Relaxed crystal structures

CoAs2 (Pnnm), relaxed in r2SCAN:
{"group": "Pnnm", "cell": {"a": 5.068, "b": 5.857, "c": 3.103}, "sites": [["Co", "2a", 0, 0, 0], ["As", "4g", 0.1874, 0.3655, 0]]}

CoSe2 (Pbca), relaxed in r2SCAN:
{"group": "Pbca", "cell": {"a": 5.862, "b": 5.959, "c": 11.828}, "sites": [["Co", "8c", -0.0009, 0.1754, 0.127], ["Se", "8c", 0.1263, 0.8044, 0.0692], ["Se", "8c", 0.8809, 0.557, 0.1809]]}
